Relaxed surfaces of NaSbNi2Ge2Al2O12 (P-1)

Miller indices refer to the conventional cell with roughly a = 5.3 Å, b = 5.4 Å, c = 9.9 Å, alpha = 95.0°, beta = 94.9°, gamma = 120.3°. A slab's termination, or an adsorbate's site, needn't be the most stable one. Unless it was free, the lattice is the bulk crystal's, which may come from another functional.

A (-121) slab (12 Al, 12 Ge, 6 Na, 12 Ni, 72 O and 6 Sb atoms), relaxed in r2SCAN+U with the first 64 atoms held:
120
Lattice="9.2378 0 0 3.1609 10.3849 0 0 0 31.1269" pbc="T T F"
Ni 5.466 4.751 11.75
Ni 2.301 4.722 11.826
Sb 8.503 4.737 11.788
Na 5.464 9.929 11.788
Ge 8.456 1.373 12.444
Al 5.373 1.422 12.462
O 6.915 0.71 12.846
O 2.63 8.003 12.838
O 8.285 8.017 12.839
O 9.941 5.346 12.908
O 7.03 5.447 12.998
O 3.91 5.457 13.04
O 5.345 3.115 13.095
O 8.464 3.105 13.053
O 2.433 3.217 13.185
O 5.46 7.853 13.247
O 4.09 0.545 13.254
O 0.507 0.559 13.255
Al 7.001 7.141 13.631
Ge 3.918 7.189 13.649
Sb 3.872 3.826 14.305
Ni 6.908 3.811 14.343
Ni 10.073 3.84 14.267
Na 10.071 9.018 14.305
Al 0.742 0.511 14.979
Ge 3.825 0.462 14.961
O 5.31 4.434 15.425
O 3.654 7.106 15.356
O 7.236 7.092 15.355
O 5.445 10.183 15.363
O 2.399 4.536 15.515
O 0.714 2.204 15.612
O 3.833 2.194 15.57
O 8.517 4.546 15.557
O 7.04 2.306 15.702
O 10.066 6.942 15.764
O 8.275 10.033 15.772
O 11.858 10.019 15.771
Al 2.37 6.229 16.148
Ge 8.525 6.278 16.166
Ni 5.442 2.929 16.784
Sb 8.479 2.915 16.822
Na 5.44 8.107 16.822
Ni 2.277 2.9 16.86
Ge 11.593 9.936 17.478
Al 8.51 9.985 17.496
O 9.917 3.523 17.942
O 2.605 6.181 17.872
O 8.261 6.195 17.873
O 10.052 9.272 17.88
O 7.005 3.625 18.032
O 5.321 1.293 18.129
O 8.44 1.283 18.087
O 3.886 3.635 18.074
O 2.409 1.395 18.218
O 5.435 6.031 18.28
O 3.644 9.122 18.289
O 7.227 9.108 18.288
Al 6.977 5.318 18.665
Ge 3.894 5.367 18.683
Ni 0.811 2.018 19.301
Sb 3.848 2.003 19.339
Na 10.047 7.196 19.339
Ni 6.884 1.989 19.377
O 6.589 3.355 7.647
Al 5.074 4.085 7.887
O 2.529 5.751 8.235
O 5.253 5.789 8.163
O 4.003 2.819 8.27
O 8.42 5.508 8.277
O 9.124 2.631 8.439
Ge 7.94 3.875 8.58
Ni 10.141 5.741 9.313
Ni 6.919 6.552 9.421
Sb 3.832 6.425 9.454
Na 6.876 0.521 9.562
Al 0.717 2.318 9.929
O 3.521 8.315 9.854
Ge 3.796 2.467 9.969
O 7.209 8.495 10.02
O 2.285 1.64 10.186
O 7.23 4.02 10.438
O 9.977 3.998 10.608
O 3.892 4.113 10.643
O 5.07 1.507 10.725
O 2.227 6.324 10.723
O 5.357 6.377 10.667
O 8.597 6.37 10.66
O 10.029 8.872 10.748
O 8.759 1.321 10.754
Ge 8.478 8.148 11.115
Al 11.532 8.063 11.122
Ge 7.034 8.977 20.012
Al 3.979 9.062 20.005
O 0.886 0.416 20.404
O 7.281 5.233 20.402
O 3.592 5.419 20.373
O 5.482 8.253 20.379
O 3.754 0.37 20.467
O 6.994 0.363 20.46
O 8.459 2.627 20.484
O 2.373 2.743 20.519
O 5.121 2.72 20.689
O 10.065 5.1 20.941
O 8.302 8.63 21.107
Ge 8.555 4.274 21.158
Al 2.395 4.422 21.197
O 2.753 8.81 21.273
Na 5.474 6.219 21.565
Ni 5.432 0.189 21.706
Sb 8.518 0.316 21.673
Ni 2.209 1 21.814
Ge 4.41 2.865 22.547
O 3.227 4.109 22.688
O 0.584 0.989 22.892
O 3.93 1.232 22.85
O 8.347 3.921 22.857
O 7.098 0.951 22.964
Al 7.277 2.655 23.24
O 5.761 3.385 23.48
